Relaxed structures from a DFT study of an O vacancy near the interface of amorphous ZrO2 on amorphous Al2O3

They can include metastable forms and reference structures, such as a clean host or a free molecule. Learned potentials proposed many of the starting structures, and made any amorphous part.

A periodic cell (Al52O157Zr40), relaxed in r2SCAN:
249
Lattice="11 0 0 0 11 0 0 0 23.5601" pbc="T T T"
O 7.22 7.487 0.007
Al 3.212 7.103 0.1
O 0.641 4.506 0.163
Zr 10.978 6.561 0.177
Zr 4.639 2.421 0.377
Zr 1.069 9.457 0.362
O 2.293 0.143 0.511
O 9.598 3.09 0.498
O 3.663 5.374 0.56
Zr 8.116 1.802 0.795
Zr 4.544 10.078 0.807
O 10.11 8.302 1.095
Zr 8.095 8.995 1.091
O 1.639 7.511 1.3
O 4.381 7.711 1.365
O 8.622 10.963 1.438
O 7.368 5.233 1.526
O 0.834 1.915 1.682
O 6.306 9.877 1.704
O 4.312 1.115 1.901
Zr 5.252 5.809 1.94
O 4.997 3.73 2.024
O 10.175 5.862 2.118
Zr 10.989 3.778 2.153
O 0.847 9.757 2.427
O 3.411 9.864 2.532
O 6.948 1.647 2.568
Zr 2.155 0.564 2.714
O 1.603 4.336 3.049
Zr 10.687 8.029 3.086
O 8.488 8.982 3.145
Zr 2.964 8 3.178
Zr 8.273 5.396 3.376
O 3.918 6.2 3.429
O 6.635 6.786 3.355
Zr 7.386 10.818 3.448
O 9.451 3.618 3.54
Zr 5.168 2.399 3.568
O 1.273 7.032 3.932
O 3.342 1.55 4.109
O 9.05 0.738 4.218
O 6.926 3.966 4.18
O 1.01 0.724 4.436
O 9.387 6.966 4.394
O 6.058 9.618 4.475
Zr 2.61 5.044 4.598
O 4.371 3.938 4.677
Zr 7.456 7.984 4.879
Zr 8.349 2.529 5.006
O 10.922 8.958 4.979
O 6.472 1.47 5.118
O 3.409 8.536 5.07
Zr 10.424 10.84 5.512
O 1.79 3.411 5.62
O 7.511 5.998 5.675
O 8.503 9.649 5.681
Zr 2.332 1.423 5.943
Zr 5.795 4.794 5.956
Zr 10.888 7.154 6.093
O 1.585 5.926 6.199
Zr 4.754 9.479 6.152
O 10.055 1.988 6.266
O 10.182 5.17 6.284
O 4.143 0.455 6.35
O 4.146 5.972 6.445
O 7.697 3.476 6.691
O 6.488 8.34 6.665
O 1.302 10.878 6.77
O 4.868 3.295 7.175
Zr 0.734 4.12 7.212
Zr 5.778 1.457 7.423
Zr 8.483 5.253 7.528
O 1.102 8.099 7.469
O 7.802 0.825 7.602
Zr 7.817 9.712 7.589
O 9.944 10.476 7.589
Zr 2.866 6.912 7.723
O 9.384 7.315 7.657
O 1.614 2.333 7.912
O 6.423 5.348 7.944
O 3.756 8.764 7.964
O 5.837 10.394 7.95
Zr 9.573 1.614 8.241
O 10.014 3.733 8.431
Zr 0.775 9.894 8.457
O 1.522 5.45 8.566
O 4.091 1.071 9.001
Zr 5.116 4.265 9.011
O 6.241 2.478 9.184
O 4.105 6.088 9.429
O 0.042 0.758 9.519
O 8.407 9.274 9.501
Zr 4.345 10.063 9.549
O 8.602 5.58 9.567
Zr 2.253 1.798 9.806
O 3.24 3.667 9.76
O 2.235 10.464 9.805
Zr 9.495 7.437 9.913
O 8.941 2.148 10.113
O 0.079 8.727 10.052
O 5.794 8.499 10.169
O 2.3 7.409 10.304
Zr 2.128 5.319 10.503
Zr 9.606 4.032 10.615
O 0.855 3.668 10.655
O 5.851 10.95 10.749
Zr 5.576 1.908 11.023
O 5.609 4.076 11.05
O 10.684 6.042 11.087
Zr 4.489 7.282 11.106
Zr 7.31 9.598 11.207
Zr 10.209 0.815 11.456
O 3.673 1.671 11.491
O 3.684 9.133 11.467
O 8.486 7.824 11.606
Zr 1.568 8.934 11.595
O 1.281 1.397 11.78
O 8.262 0.293 11.942
O 8.266 4.462 12.14
O 3.266 5.884 12.199
O 6.193 6.563 12.233
O 10.165 2.702 12.256
Al 6.542 4.825 12.278
O 10.946 10.069 12.319
Al 0.874 3.14 12.39
O 6.494 2.084 12.848
Al 2.727 1.189 12.93
Al 10.794 6.253 12.869
O 1.157 7.427 13.024
Al 7.594 7.325 13.139
O 0.684 4.751 13.223
O 7.009 9.07 13.191
O 2.101 10.44 13.433
Al 8.136 1.33 13.493
O 2.186 2.842 13.588
O 9.138 6.293 13.698
O 4.261 0.582 13.771
Al 2.768 6.541 13.806
O 9.831 0.731 13.87
O 6.642 4.591 14.04
Al 8.431 4.536 14.143
O 3.588 8.147 14.107
Al 0.3 10.633 14.095
Al 5.633 1.504 14.288
Al 3.598 9.978 14.408
O 8.651 2.802 14.459
O 4.4 5.816 14.646
O 7.023 0.455 14.689
Al 6.866 9.686 14.844
Al 1.52 4.028 14.881
O 6.799 7.288 14.943
Al 10.209 2.074 15.132
O 0.829 1.124 15.161
O 1.965 5.779 15.249
Al 4.929 7.485 15.163
Al 5.418 4.563 15.294
O 5.194 9.463 15.427
O 10.794 9.574 15.406
O 5.247 2.728 15.511
O 10.82 3.79 15.517
O 8.197 9.179 15.888
O 3.117 10.773 15.947
O 8.45 5.181 15.985
O 2.374 3.107 16.191
Al 8.186 7.32 16.153
Al 2.18 1.268 16.271
O 9.582 1.168 16.534
O 9.954 7.072 16.458
Al 10.247 5.177 16.63
Al 9.266 10.386 16.65
Al 0.051 8.444 16.72
O 4.263 7.343 16.81
O 5.898 4.935 17
Al 2.286 6.218 16.986
Al 4.35 10.171 17.148
Al 5.54 2.261 17.252
O 7.253 2.778 17.434
O 1.612 7.879 17.354
Al 7.625 4.553 17.453
O 0.74 5.452 17.531
O 5.373 0.581 17.625
Al 8.492 1.611 17.804
O 7.347 7.231 17.764
O 10.391 9.725 17.853
O 2.546 1.449 17.972
Al 2.65 3.291 17.97
Al 5.552 7.559 17.988
O 7.987 10.94 17.965
O 3.163 5.118 18.062
O 9.618 4.393 18.153
O 5.559 9.262 18.161
O 4.465 3.11 18.296
O 3.003 9.995 18.387
Al 4.86 4.845 18.57
Al 2.115 8.616 18.891
Al 6.514 10.592 18.9
O 1.263 3.432 19.164
Al 0.26 4.898 19.19
O 7.571 5.024 19.207
O 9.063 2.125 19.345
O 5.187 6.471 19.275
Al 7.954 6.768 19.41
Al 2.837 0.428 19.48
Al 10.746 10.411 19.465
O 9.543 7.203 19.75
O 1.002 0.578 19.848
Al 8.838 3.863 19.808
O 0.696 8.994 19.879
O 1.012 6.248 20.133
O 6.444 1.042 20.223
O 3.001 7.862 20.178
O 5.229 4.346 20.373
O 2.965 1.927 20.545
Al 1.182 2.243 20.459
O 6.719 9.722 20.498
O 9.441 10.875 20.526
Al 10.943 7.593 20.627
Al 8.153 1.392 20.727
O 10.284 4.311 20.716
O 3.937 10.453 20.72
O 7.041 7.142 20.869
Al 5.605 6.063 21.041
Al 2.58 6.277 21
Al 3.993 3.215 21.124
O 7.91 3.182 21.192
O 2.798 4.51 21.378
Al 5.552 10.886 21.407
Al 3.891 8.764 21.469
Al 6.342 3.526 21.888
O 4.238 6.883 21.913
Al 7.04 8.585 21.872
O 0.435 2.417 22.075
O 0.033 8.088 22.339
Al 9.495 10.695 22.263
O 6.415 5.203 22.436
O 8.354 1.017 22.473
Al 10.286 3.858 22.513
O 5.415 9.215 22.459
O 8.444 9.377 22.64
O 1.86 6.344 22.669
O 9.377 5.516 22.906
O 5.146 0.603 23.026
O 2.93 8.865 23.028
O 0.004 10.992 23.09
Al 2.38 4.546 23.156
Al 7.712 5.805 23.436
Al 1.218 1.525 23.5
O 2.667 2.781 23.455
O 6.612 2.834 23.543

A periodic cell (Al52O157Zr40, charge +1, net moment 1 μB), relaxed in r2SCAN:
249
Lattice="11 0 0 0 11 0 0 0 23.5601" pbc="T T T"
Al 7.76 5.721 0.027
O 0.684 4.508 0.131
Al 3.254 7.123 0.074
Zr 0.012 6.56 0.159
Zr 1.096 9.453 0.372
Zr 4.566 2.379 0.491
O 9.581 3.091 0.486
O 3.717 5.393 0.519
O 2.293 0.143 0.564
O 7.118 7.261 0.57
Zr 8.091 1.8 0.788
Zr 4.453 10.05 0.933
O 10.112 8.304 1.066
Zr 8.051 8.942 1.07
O 1.688 7.537 1.224
O 4.387 7.787 1.359
O 8.612 10.986 1.419
O 7.441 4.958 1.619
O 6.294 9.903 1.64
O 0.83 1.93 1.673
Zr 5.358 5.845 1.876
O 4.332 1.11 1.962
O 5.011 3.72 2.025
O 10.224 5.868 2.111
Zr 10.981 3.804 2.164
O 0.821 9.757 2.411
O 6.928 1.662 2.537
O 3.385 9.897 2.627
Zr 2.076 0.585 2.768
O 1.604 4.314 3.051
Zr 10.664 8.009 3.079
O 8.451 8.971 3.114
Zr 2.979 7.965 3.192
O 3.93 6.173 3.346
O 6.628 6.698 3.377
Zr 7.372 10.83 3.406
Zr 8.26 5.33 3.451
Zr 5.173 2.421 3.629
O 9.477 3.588 3.587
O 1.293 7.018 3.849
O 3.294 1.595 4.109
O 9.018 0.685 4.257
O 6.925 3.918 4.256
O 9.379 6.96 4.394
O 0.969 0.731 4.464
O 6.071 9.608 4.453
Zr 2.611 5.059 4.588
O 4.368 3.955 4.691
Zr 7.444 7.975 4.878
O 10.947 8.937 4.963
O 6.467 1.441 5.102
Zr 8.355 2.492 5.06
O 3.423 8.472 5.083
Zr 10.413 10.802 5.546
O 1.795 3.431 5.625
O 7.508 5.984 5.707
O 8.546 9.548 5.721
Zr 2.321 1.433 5.972
Zr 5.773 4.811 5.994
Zr 10.831 7.165 6.132
Zr 4.746 9.473 6.147
O 1.548 5.957 6.175
O 4.143 0.449 6.295
O 10.058 1.967 6.285
O 10.152 5.171 6.298
O 4.118 5.971 6.434
O 7.715 3.436 6.75
O 6.464 8.33 6.653
O 1.298 10.87 6.783
O 4.858 3.284 7.187
Zr 0.719 4.132 7.205
Zr 5.745 1.435 7.441
O 1.069 8.108 7.484
O 7.782 0.807 7.594
Zr 8.467 5.227 7.563
Zr 7.8 9.694 7.602
O 9.93 10.477 7.61
Zr 2.837 6.924 7.713
O 9.366 7.304 7.693
O 1.593 2.344 7.903
O 5.814 10.377 7.938
O 6.4 5.324 7.973
O 3.732 8.773 7.956
Zr 9.542 1.625 8.258
O 10.006 3.738 8.446
Zr 0.756 9.898 8.481
O 1.514 5.454 8.554
O 3.996 1.025 8.895
Zr 5.091 4.229 9.044
O 6.183 2.429 9.223
O 4.091 6.073 9.426
O 0.025 0.778 9.528
O 8.395 9.287 9.508
Zr 4.318 10.062 9.546
O 8.582 5.577 9.598
Zr 2.25 1.797 9.788
O 3.212 3.667 9.778
O 2.205 10.447 9.848
Zr 9.479 7.443 9.933
O 8.921 2.167 10.137
O 0.058 8.735 10.067
O 5.794 8.507 10.158
O 2.29 7.425 10.272
Zr 2.111 5.346 10.501
Zr 9.603 4.048 10.636
O 0.825 3.706 10.654
O 5.842 10.964 10.697
Zr 5.637 1.902 11.119
O 5.605 4.059 11.081
O 10.667 6.068 11.104
Zr 4.496 7.277 11.085
Zr 7.291 9.62 11.207
Zr 10.201 0.842 11.473
O 3.714 1.634 11.454
O 3.689 9.121 11.471
O 8.468 7.852 11.617
Zr 1.573 8.954 11.584
O 1.301 1.432 11.774
O 8.235 0.331 11.958
O 8.257 4.465 12.174
O 3.256 5.923 12.198
O 6.184 6.564 12.227
O 10.182 2.72 12.284
Al 6.531 4.832 12.303
O 10.961 10.105 12.317
Al 0.893 3.165 12.381
Al 2.756 1.215 12.913
O 6.498 2.112 12.948
Al 10.787 6.281 12.884
O 1.152 7.456 13.032
Al 7.569 7.348 13.133
O 0.7 4.782 13.217
O 6.967 9.097 13.183
O 2.127 10.465 13.423
Al 8.133 1.334 13.537
O 2.233 2.888 13.563
O 9.122 6.321 13.711
O 4.29 0.612 13.776
Al 2.755 6.585 13.802
O 9.834 0.737 13.882
O 6.624 4.595 14.068
O 3.582 8.175 14.146
Al 0.335 10.668 14.078
Al 8.418 4.545 14.152
Al 5.64 1.513 14.392
Al 3.611 10.008 14.417
O 8.658 2.815 14.484
O 7.039 0.454 14.74
O 4.391 5.828 14.657
Al 1.536 4.079 14.845
O 6.784 7.308 14.917
Al 6.868 9.679 14.855
O 0.869 1.184 15.107
Al 10.238 2.113 15.106
Al 4.922 7.495 15.182
Al 5.392 4.568 15.31
O 1.962 5.82 15.251
O 10.825 9.622 15.406
O 10.845 3.821 15.497
O 5.196 9.48 15.47
O 5.218 2.748 15.609
O 8.241 9.163 15.843
O 3.135 10.848 15.935
O 8.445 5.194 15.982
Al 8.212 7.293 16.09
Al 2.205 1.341 16.235
O 2.401 3.187 16.183
O 9.987 7.057 16.418
O 9.664 1.212 16.523
Al 10.264 5.173 16.624
Al 9.333 10.411 16.554
Al 0.055 8.44 16.695
O 4.284 7.298 16.842
O 5.852 4.876 17.047
Al 2.3 6.234 16.985
Al 4.349 10.274 17.163
O 1.615 7.88 17.334
Al 5.519 2.344 17.377
O 7.249 2.832 17.535
Al 7.634 4.64 17.491
O 0.763 5.43 17.545
O 5.352 0.66 17.637
O 7.327 7.156 17.662
Al 8.526 1.652 17.753
O 10.368 9.698 17.828
O 8.018 10.979 17.807
O 2.536 1.541 17.952
Al 2.543 3.384 17.966
Al 5.58 7.581 17.988
O 9.611 4.355 18.133
O 3.205 5.146 18.091
O 5.479 9.288 18.192
O 2.939 10.04 18.332
O 4.44 3.151 18.634
Al 4.918 4.955 18.611
Al 6.782 10.296 18.819
Al 2.116 8.629 18.856
O 1.227 3.487 19.209
Al 0.17 4.96 19.215
O 7.592 5.108 19.224
O 9.098 2.057 19.337
Al 2.73 0.448 19.422
O 5.306 6.537 19.366
Al 7.963 6.986 19.425
Al 10.711 10.374 19.432
O 9.669 6.955 19.656
O 7.552 8.902 19.681
O 0.916 0.604 19.769
Al 8.789 3.841 19.774
O 0.697 8.978 19.856
O 3.039 7.843 20.106
O 1.06 6.215 20.155
O 6.618 0.44 20.303
Al 1.09 2.242 20.448
O 5.359 4.402 20.519
O 2.879 1.897 20.558
Al 3.969 3.241 20.609
Al 10.969 7.552 20.595
O 9.446 10.796 20.562
Al 8.222 1.278 20.714
O 10.219 4.252 20.741
O 3.776 10.484 20.673
O 7.775 3.045 21.043
Al 2.634 6.276 20.966
O 7.249 6.966 21.149
Al 5.707 6.104 21.194
O 2.925 4.508 21.311
Al 5.277 0.017 21.423
Al 7.256 8.691 21.394
Al 3.926 8.759 21.368
O 5.64 9.279 21.819
Al 6.378 3.571 21.873
O 4.287 6.934 21.919
O 0.435 2.4 22.093
O 0.039 8.072 22.305
Al 9.508 10.633 22.311
O 8.417 1 22.475
Al 10.321 3.855 22.538
O 6.384 5.145 22.644
O 1.919 6.338 22.626
O 8.392 9.294 22.59
O 9.39 5.511 22.943
O 3.067 8.918 22.998
O 4.932 0.526 23.054
Al 2.439 4.555 23.104
O 0.028 10.964 23.086
O 6.483 2.656 23.388
O 2.695 2.786 23.43
Al 1.222 1.517 23.506

A periodic cell (Al52O157Zr40, charge +2), relaxed in r2SCAN:
249
Lattice="11 0 0 0 11 0 0 0 23.5601" pbc="T T T"
O 0.691 4.502 0.05
Al 3.299 7.11 0.066
Al 7.868 5.782 0.161
Zr 0.076 6.545 0.154
O 3.767 5.342 0.443
Zr 1.149 9.448 0.38
Zr 4.557 2.537 0.547
O 9.6 3.059 0.501
O 2.315 0.154 0.554
O 7.13 7.281 0.674
Zr 8.141 1.727 0.844
Zr 4.502 10.121 0.851
O 10.143 8.307 1.074
Zr 8.083 8.973 1.098
O 1.751 7.503 1.179
O 4.424 7.791 1.327
O 8.719 10.965 1.495
O 6.334 10.007 1.602
O 0.885 1.943 1.655
O 7.517 4.968 1.692
Zr 5.396 5.911 1.907
O 4.324 1.229 1.952
O 5.09 3.795 2.075
Zr 10.995 3.808 2.136
O 10.315 5.878 2.066
O 0.944 9.672 2.445
O 6.958 1.657 2.554
O 3.479 9.94 2.563
Zr 2.132 0.593 2.765
O 1.63 4.301 3.011
Zr 2.977 8.022 3.147
Zr 10.687 7.964 3.088
O 8.41 8.938 3.128
O 3.909 6.215 3.315
O 6.593 6.656 3.442
Zr 7.355 10.819 3.463
O 9.502 3.579 3.595
Zr 8.255 5.281 3.55
Zr 5.2 2.445 3.661
O 1.319 6.99 3.813
O 3.33 1.592 4.124
O 9.034 0.655 4.269
O 6.931 3.874 4.324
O 0.997 0.704 4.446
O 9.381 6.925 4.388
O 6.057 9.57 4.457
Zr 2.586 5.094 4.554
O 4.357 3.995 4.67
Zr 7.438 7.959 4.895
O 3.389 8.529 5.033
O 10.941 8.898 4.963
O 6.484 1.384 5.082
Zr 8.385 2.451 5.081
Zr 10.438 10.773 5.542
O 1.798 3.435 5.595
O 7.516 5.943 5.718
O 8.537 9.523 5.718
Zr 2.32 1.427 5.966
Zr 5.717 4.855 6.004
O 1.529 5.955 6.179
Zr 10.8 7.147 6.159
Zr 4.721 9.443 6.154
O 4.142 0.422 6.291
O 10.104 1.936 6.271
O 10.137 5.147 6.29
O 4.096 6.01 6.431
O 6.45 8.299 6.66
O 7.801 3.344 6.81
O 1.297 10.851 6.779
O 4.866 3.261 7.151
Zr 0.72 4.113 7.182
Zr 5.727 1.395 7.438
O 1.048 8.094 7.494
O 7.762 0.766 7.56
Zr 8.459 5.173 7.566
Zr 7.789 9.664 7.606
O 9.915 10.452 7.596
O 9.343 7.281 7.697
Zr 2.793 6.91 7.753
O 1.61 2.333 7.869
O 6.383 5.28 7.963
O 3.708 8.752 7.952
O 5.801 10.344 7.957
Zr 9.504 1.62 8.226
O 10.02 3.719 8.444
Zr 0.733 9.891 8.478
O 1.488 5.426 8.564
O 3.969 0.981 8.876
Zr 5.063 4.185 9.034
O 6.15 2.383 9.22
O 4.082 6.031 9.434
O 0.003 0.772 9.492
O 8.377 9.268 9.517
O 8.554 5.539 9.594
Zr 4.294 10.028 9.55
Zr 2.227 1.773 9.759
O 3.182 3.65 9.757
Zr 9.46 7.41 9.926
O 2.187 10.407 9.861
O 0.04 8.699 10.044
O 8.883 2.146 10.104
O 2.289 7.39 10.238
O 5.765 8.474 10.164
Zr 2.091 5.316 10.509
O 0.804 3.664 10.621
Zr 9.592 4.012 10.61
O 5.792 10.917 10.727
Zr 5.62 1.86 11.122
O 5.577 4.033 11.062
O 10.648 6.033 11.078
Zr 4.476 7.235 11.092
Zr 7.264 9.574 11.212
Zr 10.153 0.801 11.436
O 3.683 1.647 11.413
O 3.662 9.056 11.529
O 8.457 7.807 11.614
Zr 1.537 8.926 11.567
O 1.269 1.386 11.722
O 8.181 0.313 11.928
O 8.233 4.422 12.152
Al 6.523 4.832 12.24
O 3.241 5.918 12.248
O 6.175 6.562 12.248
O 10.143 2.665 12.261
Al 0.855 3.094 12.328
O 10.921 10.08 12.271
Al 2.728 1.168 12.85
Al 10.754 6.241 12.86
O 6.463 2.076 12.956
O 1.122 7.413 12.981
O 0.653 4.718 13.146
Al 7.581 7.323 13.156
O 7.032 9.071 13.208
O 2.091 10.452 13.374
Al 8.076 1.271 13.532
O 2.172 2.82 13.537
O 4.274 0.562 13.673
O 9.095 6.251 13.702
Al 2.684 6.601 13.837
O 9.768 0.675 13.871
O 6.561 4.582 14.004
Al 8.363 4.499 14.097
Al 0.286 10.607 14.05
O 3.469 8.139 14.335
Al 5.587 1.453 14.369
Al 3.565 9.985 14.36
O 8.58 2.774 14.48
Al 1.42 4.036 14.745
O 6.981 0.403 14.762
O 4.279 5.841 14.83
Al 6.847 9.607 14.885
O 6.774 7.364 14.998
O 0.775 1.137 15.118
Al 10.151 2.03 15.092
Al 5.333 4.51 15.216
O 1.723 5.801 15.191
O 10.995 9.409 15.239
Al 4.907 7.506 15.346
O 10.748 3.773 15.437
O 5.124 9.491 15.383
O 5.122 2.688 15.593
O 3.156 10.959 15.85
O 8.301 5.206 16.012
O 8.191 9.193 15.994
O 2.292 3.212 16.113
Al 2.14 1.37 16.17
Al 8.156 7.281 16.229
O 9.541 1.193 16.538
O 9.922 7.024 16.465
Al 10.029 4.968 16.606
Al 10.937 8.484 16.651
Al 9.025 10.501 16.839
O 5.826 4.836 16.909
Al 1.722 6.166 16.898
O 4.717 7.26 17.131
Al 4.316 10.35 17.055
O 1.499 7.849 17.337
Al 5.344 2.444 17.414
Al 7.514 4.481 17.508
O 7.036 2.757 17.649
O 0.386 5.316 17.68
Al 8.568 1.905 17.799
O 9.293 3.786 17.833
O 2.918 5.288 17.803
O 5.618 9.487 17.818
O 10.33 9.786 17.811
O 2.548 1.583 17.877
Al 2.548 3.414 17.86
Al 4.623 5.65 17.919
O 7.459 7.187 17.917
O 7.896 0.19 18.017
O 5.102 0.791 17.951
O 2.97 10.024 18.238
O 4.304 3.455 18.526
Al 5.883 7.909 18.452
Al 2.179 8.605 18.803
Al 6.448 10.673 18.844
Al 2.92 0.473 19.318
O 1.422 3.498 19.267
O 7.756 4.969 19.283
Al 0.507 4.994 19.409
O 5.288 6.334 19.422
Al 10.816 10.434 19.416
O 9.113 2.004 19.468
Al 8.117 6.693 19.531
O 1.081 0.618 19.768
Al 8.979 3.756 19.773
O 9.695 7.182 19.819
O 0.806 9.045 19.82
O 6.763 9.092 19.799
O 1.233 6.409 20.094
O 3.212 7.934 20.054
Al 4.017 3.413 20.309
O 6.602 0.714 20.445
O 3.13 1.92 20.509
Al 1.312 2.206 20.489
O 10.381 4.407 20.621
Al 0.082 7.683 20.642
O 3.979 10.479 20.568
O 9.521 10.716 20.574
Al 8.335 1.198 20.819
O 5.555 3.944 20.904
Al 2.807 6.393 20.953
O 7.207 6.97 21.055
O 3.044 4.615 21.172
Al 5.74 5.925 21.197
O 8.368 3.176 21.44
Al 4.016 8.819 21.398
Al 5.328 0.095 21.518
Al 7.12 8.673 21.467
O 4.392 6.951 21.908
O 0.452 2.403 22.026
Al 6.807 3.612 22.059
O 5.624 9.393 22.171
O 0.139 8.156 22.341
Al 9.568 10.491 22.325
O 8.427 0.832 22.545
Al 10.198 3.814 22.469
O 1.978 6.347 22.562
O 8.409 9.177 22.558
O 6.562 5.203 22.708
O 9.42 5.532 22.925
O 4.813 0.705 23.036
Al 2.452 4.572 23.009
O 3.076 8.924 22.962
O 0.059 10.959 23.093
O 2.721 2.806 23.309
O 6.505 2.589 23.402
Al 1.233 1.524 23.49

A periodic cell (Al52O157Zr40), relaxed in r2SCAN:
249
Lattice="11 0 0 0 11 0 0 0 23.5601" pbc="T T T"
O 0.651 4.468 0.151
Zr 10.986 6.517 0.211
Zr 1.084 9.406 0.343
Zr 4.553 2.527 0.427
O 3.808 5.184 0.448
O 2.245 0.096 0.463
O 9.568 3.071 0.575
O 6.97 7.167 0.56
Zr 4.399 10.171 0.807
Zr 8.084 1.77 0.858
O 9.898 8.166 1.042
Zr 7.911 8.861 1.029
O 4.327 7.575 1.41
O 8.537 10.902 1.403
O 1.374 7.547 1.456
O 0.814 1.882 1.627
O 7.441 4.938 1.607
O 6.184 9.868 1.617
O 4.256 1.103 1.875
Zr 5.391 5.796 1.968
O 5.012 3.698 2.116
O 10.183 5.744 2.126
Zr 10.987 3.737 2.2
O 0.633 9.855 2.329
O 3.245 9.797 2.474
O 6.912 1.599 2.607
Zr 2.04 0.545 2.701
O 1.641 4.287 3.033
Zr 10.663 8.053 3.001
O 8.39 8.925 3.088
Zr 2.957 7.892 3.188
Zr 8.323 5.31 3.415
O 3.931 6.118 3.431
O 6.645 6.662 3.404
Zr 7.39 10.75 3.399
Zr 5.145 2.336 3.621
O 9.49 3.546 3.616
O 1.236 7.024 3.989
O 3.292 1.499 4.086
O 9 0.684 4.24
O 6.952 3.917 4.249
O 0.954 0.723 4.428
O 9.398 6.96 4.357
O 6.062 9.586 4.455
Zr 2.648 4.962 4.604
O 4.379 3.859 4.75
Zr 7.473 7.941 4.886
O 10.928 8.967 4.907
O 3.434 8.5 5.038
Zr 8.324 2.478 5.065
O 6.425 1.472 5.2
Zr 10.402 10.806 5.519
O 1.761 3.367 5.611
O 7.549 5.976 5.712
O 8.524 9.579 5.685
Zr 2.316 1.389 5.939
Zr 5.827 4.768 5.995
Zr 10.967 7.134 5.997
Zr 4.76 9.46 6.14
O 1.641 5.885 6.192
O 4.135 0.429 6.327
O 10.057 1.953 6.281
O 10.218 5.183 6.281
O 4.19 5.964 6.454
O 7.738 3.457 6.747
O 6.485 8.319 6.655
O 1.298 10.845 6.752
O 4.883 3.289 7.219
Zr 0.748 4.112 7.221
Zr 5.765 1.434 7.434
O 1.112 8.082 7.429
Zr 8.521 5.266 7.544
O 7.803 0.801 7.605
Zr 7.823 9.68 7.589
O 9.945 10.458 7.594
Zr 2.889 6.894 7.718
O 9.385 7.314 7.675
O 1.625 2.319 7.909
O 3.755 8.756 7.95
O 5.837 10.37 7.938
O 6.449 5.328 7.974
Zr 9.565 1.612 8.25
O 10.037 3.738 8.434
Zr 0.776 9.869 8.449
O 1.539 5.451 8.567
O 4.058 1.038 8.947
Zr 5.139 4.249 9.044
O 6.234 2.444 9.219
O 4.119 6.08 9.435
O 0.04 0.752 9.52
O 8.42 9.29 9.502
Zr 4.346 10.056 9.538
O 8.615 5.578 9.588
Zr 2.278 1.794 9.795
O 3.245 3.666 9.778
O 2.229 10.444 9.81
Zr 9.504 7.445 9.898
O 8.961 2.172 10.132
O 0.089 8.729 10.053
O 5.81 8.504 10.161
O 2.316 7.424 10.29
Zr 2.139 5.336 10.505
Zr 9.626 4.053 10.63
O 0.851 3.698 10.66
O 5.858 10.954 10.723
Zr 5.63 1.904 11.081
O 5.628 4.071 11.082
O 10.694 6.065 11.092
Zr 4.507 7.287 11.1
Zr 7.324 9.62 11.2
Zr 10.228 0.843 11.458
O 3.713 1.65 11.472
O 3.703 9.138 11.467
O 8.491 7.843 11.597
Zr 1.589 8.958 11.582
O 1.312 1.43 11.779
O 8.271 0.327 11.942
O 8.289 4.48 12.165
O 3.268 5.919 12.203
O 6.206 6.578 12.228
O 10.197 2.717 12.291
Al 6.563 4.842 12.296
O 10.971 10.104 12.323
Al 0.906 3.17 12.391
Al 2.761 1.228 12.93
O 6.525 2.115 12.9
Al 10.802 6.286 12.87
O 1.161 7.462 13.027
Al 7.601 7.355 13.124
O 0.709 4.79 13.226
O 7.028 9.107 13.182
O 2.132 10.474 13.433
Al 8.152 1.343 13.513
O 2.241 2.903 13.572
O 9.145 6.331 13.711
O 4.297 0.627 13.778
Al 2.765 6.582 13.807
O 9.829 0.737 13.903
O 6.661 4.635 14.059
O 3.58 8.184 14.119
Al 0.333 10.677 14.088
Al 8.444 4.565 14.165
Al 5.668 1.526 14.344
Al 3.62 10.023 14.419
O 8.663 2.827 14.477
O 4.414 5.84 14.633
O 7.052 0.464 14.709
Al 6.876 9.692 14.85
Al 1.538 4.094 14.87
O 6.806 7.355 14.923
O 0.871 1.206 15.086
Al 10.243 2.136 15.098
Al 4.919 7.514 15.16
Al 5.432 4.596 15.309
O 1.977 5.837 15.271
O 5.192 9.487 15.43
O 10.826 9.664 15.449
O 10.83 3.857 15.506
O 5.336 2.766 15.561
O 8.221 9.239 15.914
O 3.134 10.879 15.938
O 8.454 5.218 16.006
Al 8.213 7.365 16.112
O 2.375 3.192 16.201
Al 2.174 1.359 16.255
O 9.976 7.114 16.43
O 9.719 1.28 16.564
Al 10.238 5.213 16.631
Al 9.335 10.479 16.614
Al 0.055 8.486 16.743
O 4.233 7.305 16.804
O 5.869 4.978 17.024
Al 2.302 6.276 17.014
Al 4.32 10.305 17.172
Al 5.609 2.33 17.318
O 1.609 7.925 17.394
Al 7.596 4.776 17.54
O 5.46 0.625 17.58
O 0.721 5.499 17.55
O 7.323 2.907 17.667
O 7.329 7.174 17.662
Al 8.649 1.762 17.834
O 8.074 0.111 17.902
Al 5.549 7.569 17.944
O 10.372 9.748 17.876
O 2.42 1.525 17.98
Al 2.583 3.348 18.004
O 5.445 9.282 18.142
O 4.421 3.178 18.243
O 9.592 4.399 18.192
O 3.101 5.187 18.183
O 2.944 10.094 18.366
Al 4.826 4.905 18.596
Al 6.692 10.406 18.743
Al 2.135 8.679 18.919
O 1.152 3.432 19.209
Al 0.19 4.967 19.184
O 7.58 5.221 19.3
O 5.276 6.542 19.297
Al 2.633 0.511 19.481
O 9.351 2.075 19.459
Al 7.926 7.142 19.453
Al 10.691 10.386 19.504
O 7.488 9.01 19.625
O 9.623 7.072 19.704
Al 8.686 3.919 19.817
O 0.831 0.714 19.853
O 0.698 9.009 19.915
O 2.974 7.747 20.128
O 6.49 0.442 20.285
Al 0.166 2.354 20.252
O 0.95 6.167 20.27
O 3.753 1.626 20.407
O 5.182 4.397 20.359
Al 10.945 7.583 20.646
O 9.385 10.786 20.605
Al 8.103 1.218 20.732
O 10.194 4.108 20.758
O 3.356 10.33 20.807
O 7.605 2.96 20.885
Al 5.737 6.043 21.044
Al 2.575 6.195 20.984
Al 4.001 3.213 21.074
O 7.141 7.119 21.119
Al 4.844 0.272 21.235
O 2.752 4.435 21.34
Al 7.066 8.853 21.327
Al 3.832 8.715 21.396
O 5.455 9.409 21.759
Al 6.281 3.446 21.919
O 4.314 6.851 21.88
O 0.263 2.333 22.074
O 6.505 5.093 22.433
O 0.061 8.053 22.362
Al 9.408 10.629 22.37
O 8.386 1.051 22.491
Al 10.28 3.813 22.624
O 8.234 9.325 22.581
O 1.962 6.324 22.744
O 9.369 5.462 22.931
O 4.825 0.635 22.977
Al 2.377 4.487 23.123
O 3.067 8.774 23.094
O 10.959 10.899 23.095
Al 1.155 1.459 23.427
O 2.6 2.704 23.359
O 6.567 2.707 23.535
Al 7.718 5.675 23.544
Al 3.485 6.96 23.523
